Relaxed surfaces of Na2SO3 (P-3)

Miller indices refer to the conventional cell with roughly a = 5.4 Å, c = 6.1 Å. A slab's termination, or an adsorbate's site, needn't be the most stable one. Unless it was free, the lattice is the bulk crystal's, which may come from another functional.

A (01-12) slab (20 Na, 30 O and 10 S atoms), relaxed in r2SCAN+rVV10 with the first 24 atoms held:
60
Lattice="5.4247 0 0 0 11.1424 0 0 0 27.8858" pbc="T T F"
O 4.447 5.296 11.638
O 1.356 5.848 11.99
O 0.378 0.647 12.46
Na 2.712 7.703 12.638
Na 2.712 0.22 12.723
S 0 2.119 12.657
Na 2.712 3.962 12.68
S 0 5.804 12.703
Na 0 9.533 12.68
O 5.047 7.276 12.9
O 4.069 2.075 13.371
O 0.978 2.627 13.722
O 1.735 9.258 14.163
O 4.068 9.81 14.515
O 3.09 4.609 14.986
Na 0 0.522 15.163
Na 2.712 2.352 15.206
Na 0 4.182 15.248
S 2.712 6.081 15.182
Na 0 7.923 15.206
S 2.712 9.766 15.229
O 2.335 0.095 15.425
O 1.357 6.037 15.896
O 3.69 6.589 16.248
S 5.408 5.618 7.567
Na 2.594 7.046 7.809
O 0.129 7.112 7.843
Na 2.659 3.355 7.997
O 4.075 5.21 8.23
O 1.08 4.981 8.446
O 1.517 1.535 9.195
O 3.932 1.803 9.37
O 2.945 7.76 9.945
Na 5.359 0.107 10.088
Na 0.01 3.523 10.069
S 2.656 9.274 10.079
S 2.639 1.788 10.192
Na 2.696 5.476 10.196
Na 5.322 7.443 10.231
O 2.44 3.272 10.559
O 1.256 9.329 10.699
O 3.611 9.719 11.194
O 4.491 1.914 16.703
O 1.367 2.569 17.187
O 0.358 8.664 17.452
Na 2.617 4.52 17.642
Na 2.75 8.131 17.632
Na 2.734 0.666 17.67
O 4.945 4.071 17.674
S 5.36 2.604 17.775
Na 5.411 6.304 17.818
S 0.167 9.92 18.309
O 4.067 10.069 18.5
O 1.773 6.097 19.277
O 3.944 7.124 19.441
O 0.732 9.548 19.69
S 2.949 6.265 20.256
Na 2.979 9.289 20.341
Na 0.365 7.46 20.625
O 2.466 7.242 21.328
